Relaxed structures from a DFT study of an O vacancy near the interface of amorphous SiO2 on amorphous InGaZnO4 (model 2)

They can include metastable forms and reference structures, such as a clean host or a free molecule. Learned potentials proposed many of the starting structures, and made any amorphous part.

A reaction's end (Ga20HIn20O149Si35Zn20, charge +1), relaxed in HSE06:
245
Lattice="11 0 0 0 11 0 0 0 26.7144" pbc="T T T"
In 8.262 5.665 0.035
O 3.452 9.047 0.124
In 0.116 9.441 0.055
Zn 9.03 1.236 0.244
O 7.035 1.357 0.275
O 7.261 3.864 0.538
Zn 10.738 3.607 0.623
O 6.661 6.891 0.754
O 9.793 10.655 1.025
O 7.016 9.484 1.073
Ga 2.651 10.592 1.138
Zn 2.67 7.636 1.308
Zn 6.206 0.205 1.605
O 3.888 6.255 1.703
O 1.443 9.232 1.726
O 9.523 2.518 1.768
Zn 2.376 2.585 1.781
O 4.307 10.976 1.857
O 1.036 4.083 2.021
O 9.073 5.569 2.001
O 1.675 0.874 2.172
In 8.744 9.15 2.399
Zn 10.562 0.846 2.472
Zn 10.415 7.076 2.524
In 7.83 3.389 2.618
In 5.656 6.624 2.601
O 1.336 6.91 2.86
O 3.557 3.414 2.966
In 2.731 5.293 3.182
O 6.536 1.896 3.28
O 7.33 7.57 3.524
O 8.87 10.893 3.538
O 6.675 4.998 3.598
Ga 1.538 8.622 3.646
Ga 4.474 10.229 3.563
O 3.43 8.73 3.676
O 6.292 10.224 3.746
In 0.017 3.713 3.784
Ga 8.395 5.965 3.816
Zn 4.759 2.396 4.036
O 0.122 1.729 4.197
Zn 1.87 0.89 4.333
O 9.072 4.089 4.319
O 4.354 6.249 4.414
Ga 7.299 0.65 4.505
O 9.945 6.721 4.5
O 3.811 0.631 4.551
O 0.869 10.064 4.602
O 1.497 4.696 5.048
Zn 10.047 0.187 5.13
Zn 6.817 8.662 5.114
Ga 5.66 5.138 5.323
Ga 3.626 7.706 5.447
O 1.696 7.81 5.517
O 4.516 3.647 5.612
O 8.581 1.401 5.655
O 4.94 9.024 5.903
Ga 2.707 3.669 6.13
O 8.211 9.597 6.098
O 6.14 0.969 6.228
O 2.257 1.869 6.244
In 0.161 6.392 6.166
O 6.526 6.707 6.153
In 8.976 3.287 6.41
O 7.002 4.225 6.373
Ga 1.03 9.528 6.465
In 4.284 0.062 6.551
O 10.944 0.027 6.895
O 3.855 6.725 7.034
O 9.473 5.321 7.095
Zn 7.836 0.427 7.321
Zn 6.111 2.712 7.276
Ga 7.659 5.803 7.32
O 2.637 9.905 7.266
Ga 0.828 1.541 7.417
O 10.817 3.063 7.397
O 10.802 8.368 7.433
Zn 5.465 7.757 7.488
Ga 8.968 8.857 7.568
O 2.743 4.162 7.885
O 7.993 2.303 8.138
O 0.976 6.125 8.18
O 8.146 7.405 8.322
Ga 2.883 5.995 8.382
O 4.358 0.638 8.588
Zn 10.902 4.537 8.666
O 8.32 10.135 8.784
Zn 3.273 2.561 8.881
O 5.34 3.093 8.997
O 5.362 8.79 9.025
O 1.602 1.495 9.08
O 7.118 5.268 9.058
Ga 0.583 7.855 9.237
In 3.473 9.726 9.184
O 2.491 7.758 9.544
Ga 8.548 2.714 9.824
O 4.107 5.791 9.806
Ga 8.63 6.207 9.812
Ga 5.586 4.673 9.92
O 0.437 9.602 10.045
Zn 9.756 10.587 10.048
O 9.425 4.41 10.139
O 9.91 1.525 10.169
O 10.235 7.113 10.22
In 6.949 8.979 10.307
In 5.23 1.376 10.408
Ga 0.638 2 10.538
O 3.656 2.67 10.851
O 0.989 3.808 10.872
O 7.297 2.167 11.099
Ga 3.63 7.084 11.149
O 3.414 10.581 11.059
O 7.795 7.155 11.168
O 6.029 10.663 11.287
O 8.643 9.749 11.528
Ga 2.682 3.909 11.69
O 5.879 4.766 11.741
In 1.502 10.116 11.752
Zn 10.518 4.678 11.925
O 5.231 7.888 11.867
O 0.873 1.109 12.113
In 9.582 7.963 12.244
O 2.946 5.677 12.252
O 2.639 8.266 12.274
In 7.55 0.407 12.453
Zn 6.881 3.409 12.675
O 10.712 6.33 12.814
In 6.622 6.436 12.769
In 4.321 9.656 12.755
Zn 1.397 7.054 13.184
O 0.252 9.062 13.302
O 6.154 1.85 13.492
O 2.558 3.421 13.458
O 10.305 3.462 13.613
O 8.043 4.731 13.553
O 8.1 7.581 13.826
O 2.394 10.476 13.797
O 8.92 0.687 13.853
In 0.913 2.112 13.903
O 5.56 10.49 14.154
In 3.42 5.084 14.28
O 5.234 6.215 14.416
Si 1.089 9.85 14.485
Si 9.143 4.091 14.586
Si 5.582 0.994 14.752
O 0.12 0.063 14.992
O 2.127 6.51 15.069
Si 9.48 10.959 15.143
O 4.131 1.542 15.225
O 8.942 9.466 15.34
O 8.292 3.014 15.449
Si 8.123 8.092 15.359
O 3.989 8.232 15.612
O 1.614 2.442 15.745
O 9.845 5.01 15.748
Si 5.258 7.231 15.713
O 6.561 8.138 15.811
O 1.399 8.913 15.756
O 6.569 1.139 16.041
Si 2.485 7.765 16.044
Si 3.139 2.402 16.14
O 3.83 3.984 16.173
O 9.149 0.754 16.498
Si 7.958 1.835 16.493
O 8.82 7.208 16.496
O 5.04 6.22 16.958
Si 9.395 5.83 17.073
Si 4.648 4.728 17.421
O 2.522 7.479 17.617
O 3.174 1.918 17.667
O 5.949 3.892 17.768
O 8.269 5.042 17.917
O 7.956 2.392 18.009
O 10.552 6.197 18.146
O 0.775 0.753 18.457
Si 7.399 3.819 18.484
O 3.713 4.769 18.709
Si 2.055 1.735 18.804
Si 2.595 7.88 19.179
O 1.446 3.15 19.283
O 9.918 9.746 19.322
O 2.995 9.421 19.42
Si 10.901 0.024 19.619
Si 10.874 6.525 19.704
O 1.168 7.477 19.793
O 2.946 1.042 19.971
O 3.693 7.022 19.979
O 7.321 3.876 20.087
Si 3.824 5.437 20.184
O 9.957 1.098 20.408
O 0.12 5.108 20.467
O 9.743 7.398 20.484
Si 2.616 10.561 20.513
Si 1.273 3.985 20.651
Si 9.357 8.957 20.664
O 1.021 10.495 20.68
O 5.236 5.224 20.876
O 2.641 4.764 21.044
O 7.778 8.989 21.067
Si 6.54 4.447 21.376
Si 9.437 0.554 21.846
O 0.991 2.89 21.808
O 9.888 9.952 21.897
O 3.32 10.384 21.927
O 7.822 0.472 21.993
O 7.456 5.479 22.189
O 6.052 3.226 22.306
Si 7.336 9.938 22.332
O 5.755 9.735 22.441
O 10.068 1.507 22.985
Si 4.488 10.544 23.002
Si 0.478 2.276 23.191
O 4.986 1.044 23.277
O 9.721 5.014 23.391
Si 8.323 5.842 23.491
O 8.865 7.372 23.46
Si 5.45 2.535 23.606
O 7.953 9.694 23.834
O 1.416 1.246 24.039
O 4.091 3.259 24.169
O 1.134 5.95 24.192
O 0.487 3.473 24.271
O 3.919 9.933 24.377
Si 10.882 4.934 24.473
Si 8.932 8.595 24.502
O 6.557 2.64 24.798
O 3.388 7.372 24.82
O 7.57 5.516 24.853
O 10.404 9.046 24.936
Si 2.305 6.282 25.244
Si 4.103 8.728 25.413
O 5.691 8.511 25.595
Si 1.257 1.376 25.657
Si 3.604 3.45 25.686
O 2.994 4.935 25.815
O 8.264 8.088 25.935
O 10.378 5.099 26.042
O 10.838 1.893 26.233
O 2.431 2.424 26.243
O 1.621 10.921 26.273
Si 6.421 2.756 26.41
O 1.42 6.942 26.513
O 4.834 3.075 26.683
H 0.659 6.349 26.677
Si 6.832 8.311 26.7
